Crystal record: Ta8ZrNb (P-1)

This crystal was derived from Ta4Nb (I4/m; itself a constructed crystal) by replacing 50% of the Nb by Zr in an ordered pattern.

How was it computed?
We optimised the atoms and lattice with plane-wave r2SCAN in our DFT code, keeping the symmetry. For comparison we relaxed it with the hybrid HSE06 (our DFT code), PBEsol (our DFT code) and the machine-learned potential MACE-MPA-0.

Computing times, on virtual CPUs of a shared AMD EPYC server
Method | k-points | One run
r2SCAN (our DFT code) | 6×6×5 | 2.4 min on 1 CPU
PBEsol (our DFT code) | 6×6×5 | 99 s on 1 CPU
LAK (VASP) | 6×6×5 | not given
HSE06 (our DFT code) | 6×6×5 | 2 min on 8 CPUs
MACE-MPA-0 | n/a | under 1 s on 1 CPU
PBEsol+DMFT (w2dynamics) | 6×6×6 | not given
One run is the wall time to compute the 10-atom cell from scratch, at fixed geometry with those k-points, plus any analysis of its bands, orbitals and charges, which differs between methods. DMFT's k-points and times are for primitive cells, which can have fewer atoms, and one run covers its bands and all the iterations of its loop.

HSE06 tends to make a metal's bands too wide and its moments too large, so a GGA is often nearer to measurement. The density of states is a broadened average over interpolated bands, and can be 20% or more from the value at the Fermi level itself.

Where are the atoms?
The crystal is triclinic (P-1). Its primitive cell in POSCAR format:
Ta8ZrNb
1.0
-3.7342 3.7276 1.6617
3.7302 3.7221 1.6652
-0.0031 -0.0021 -6.6489
Zr Nb Ta
1 1 8
Direct
0 0 0
0 0 0.5
0.7965 0.5922 0.1026
0.7967 0.5954 0.5924
0.2035 0.4078 0.8974
0.2033 0.4046 0.4076
0.4041 0.7951 0.3051
0.4088 0.7985 0.7967
0.5959 0.2049 0.6949
0.5911 0.2015 0.2033

What is known of its stability?
At 0 K, r2SCAN finds no imaginary vibration at the zone centre. In r2SCAN it is unstable against its elements.

What does the calculation predict?
Property | r2SCAN | HSE06 | PBEsol | MACE-MPA-0
Formation energy (eV/atom) | 0.061 | 0.058 | 0.052 | 0.047
Volume per atom (Å³) | 18.48 | 18.52 | 18.02 | 18.71
Bulk modulus (GPa) | n/a | n/a | 186 | 167
Density of states within 0.4 eV of E_F (states/eV per atom) | 1.35 | 1.14 | 1.40 | n/a
Shear modulus (GPa) | n/a | n/a | 51 | 24
Debye temperature from elasticity (K) | n/a | n/a | 235 | 165

It has no band gap in r2SCAN, and the states at the Fermi level are mainly Ta d. It has none in HSE06 either. Dynamical mean-field theory (PBEsol+DMFT in w2dynamics; U = 3 eV and J = 0.48 eV on Nb d) describes the paramagnet at 600 K. Such results depend on U and J. The paramagnet is a Fermi liquid. It has a mass enhancement of 1.0 and no large unscreened d moment.